Relaxed surfaces of LiAuSb (F-43m)

Miller indices refer to the conventional cell with roughly a = 6.4 Å. A slab's termination, or an adsorbate's site, needn't be the most stable one. Unless it was free, the lattice is the bulk crystal's, which may come from another functional.

A (211) slab (10 Au, 10 Li and 10 Sb atoms), relaxed in r2SCAN with the first 9 atoms held:
30
Lattice="4.5067 0 0 0 11.0392 0 0 0 27.2898" pbc="T T F"
Sb 0 0.92 12.344
Li 0 3.68 12.344
Au 0 9.199 12.344
Li 2.253 0 13.645
Au 2.253 5.52 13.645
Sb 2.253 8.279 13.645
Au 0 1.84 14.946
Sb 0 4.6 14.946
Li 0 7.359 14.946
Li 2.253 4.691 8.198
Sb 2.253 1.761 8.277
Au 2.253 10.142 9.048
Au 0 3.134 9.322
Sb 0 8.629 9.47
Li 0 0.428 9.606
Au 0 5.981 9.888
Li 2.253 7.793 10.891
Sb 2.253 4.788 10.966
Au 2.253 1.934 11.139
Li 0 10.143 15.08
Au 2.253 9.05 16.23
Sb 2.253 0.808 16.285
Li 2.253 3.702 16.268
Li 0 2.316 17.704
Au 0 4.887 17.695
Li 2.253 6.757 17.774
Sb 0 8.786 17.772
Au 2.253 1.493 18.935
Sb 2.253 4.202 19.148
Sb 0 0.051 19.529

A (211) slab (10 Au, 10 Li and 10 Sb atoms), relaxed in r2SCAN with the first 12 atoms held:
30
Lattice="4.5067 0 0 0 11.0392 0 0 0 25.9888" pbc="T T F"
Sb 0 0.92 11.043
Li 0 3.68 11.043
Au 0 9.199 11.043
Li 2.253 0 12.344
Au 2.253 5.52 12.344
Sb 2.253 8.279 12.344
Au 0 1.84 13.645
Sb 0 4.6 13.645
Li 0 7.359 13.645
Sb 2.253 0.92 14.946
Li 2.253 3.68 14.946
Au 2.253 9.199 14.946
Sb 2.253 1.093 6.894
Li 2.253 3.73 7.251
Au 2.253 9.674 7.805
Li 0 0.213 8.305
Sb 0 8.339 8.363
Au 0 5.756 9.023
Au 2.253 1.702 9.572
Li 2.253 7.421 9.67
Sb 2.253 4.543 9.79
Au 0 5.368 16.25
Sb 0 8.167 16.257
Li 0 2.603 16.506
Au 0 10.903 16.486
Sb 2.253 4.863 17.648
Li 2.253 10.262 17.733
Au 2.253 2.263 18.31
Sb 0 0.883 18.986
Li 0 3.809 19.018

A (331) slab (10 Au, 10 Li and 10 Sb atoms), relaxed in r2SCAN with the first 12 atoms held:
30
Lattice="4.5067 0 0 2.2534 9.8222 0 0 0 28.5362" pbc="T T F"
Li 4.507 1.034 11.527
Au 2.253 7.754 12.258
Sb 4.507 6.203 12.623
Li 2.253 4.653 12.989
Au 2.253 1.551 13.72
Sb 0 0 14.085
Li 4.507 8.271 14.451
Au 4.507 5.17 15.182
Sb 2.253 3.619 15.547
Li 4.507 2.068 15.913
Au 2.253 8.788 16.644
Sb 4.507 7.237 17.01
Sb 4.509 4.975 8
Au 2.255 6.43 8.134
Li 4.507 2.078 8.922
Sb 2.254 8.788 9.498
Au 2.253 0.357 9.838
Li 4.507 7.227 9.833
Li 2.254 5.605 10.486
Au 4.507 4.22 10.644
Sb 2.254 2.664 11.141
Li 2.254 5.792 17.406
Li 4.507 4.038 17.847
Au 2.253 2.538 18.154
Sb 4.508 1.029 18.603
Li 4.509 9.249 18.956
Au 4.509 6.101 19.5
Sb 2.257 4.629 19.997
Au 2.256 8.976 20.576
Sb 4.509 7.882 21.534

A (311) slab (8 Au, 8 Li and 8 Sb atoms), relaxed in r2SCAN with the first 10 atoms held:
24
Lattice="4.5067 0 0 -2.2534 7.4736 0 0 0 29.173" pbc="T T F"
Li 0 4.076 11.944
Sb 0 1.359 12.425
Au 2.253 6.115 12.905
Li 2.253 0.679 13.866
Sb 0 5.435 14.346
Au 0 2.718 14.827
Li 2.253 4.756 15.788
Sb 2.253 2.038 16.268
Au 0 6.794 16.748
Li 0 1.359 17.709
Li 2.253 3.572 8.046
Sb 2.253 0.807 8.172
Au 0 2.104 9.082
Au 0 5.881 9.448
Li 2.253 7.328 10.098
Sb 2.253 4.736 10.489
Au 2.253 1.976 10.929
Sb 2.253 6.122 18.116
Li 0 4.263 18.656
Au 2.253 2.378 19.04
Li 0 7.142 19.869
Au 2.253 5.094 20.535
Sb 0 1.943 20.557
Sb 0 4.494 21.796

A (310) slab (11 Au, 11 Li and 11 Sb atoms), relaxed in r2SCAN with the first 9 atoms held:
33
Lattice="6.3735 0 0 0 10.0773 0 0 0 24.3573" pbc="T T F"
Sb 4.78 4.031 11.171
Au 0 9.07 11.171
Li 3.187 9.07 11.171
Li 0 2.015 12.179
Au 3.187 2.015 12.179
Sb 1.593 7.054 12.179
Sb 4.78 0 13.186
Au 0 5.039 13.186
Li 3.187 5.039 13.186
Sb 4.237 2.825 7.404
Au 0.179 6.552 7.752
Li 6.172 0.663 7.93
Sb 2.029 4.707 8.233
Au 3.594 0.46 8.471
Sb 4.805 8.178 8.931
Li 1.771 8.196 8.956
Au 6.304 3.232 9.056
Sb 1.532 1.087 10.061
Au 3.283 6.217 10.206
Li 6.132 6.203 10.335
Li 1.697 4.03 11.056
Li 1.697 0.001 13.302
Li 6.132 7.905 14.022
Au 3.283 7.891 14.151
Sb 1.532 2.944 14.296
Au 6.304 0.799 15.302
Li 1.771 5.912 15.401
Sb 4.805 5.93 15.426
Au 3.594 3.571 15.886
Sb 2.029 9.402 16.124
Li 6.172 3.368 16.427
Au 0.179 7.556 16.605
Sb 4.237 1.206 16.953
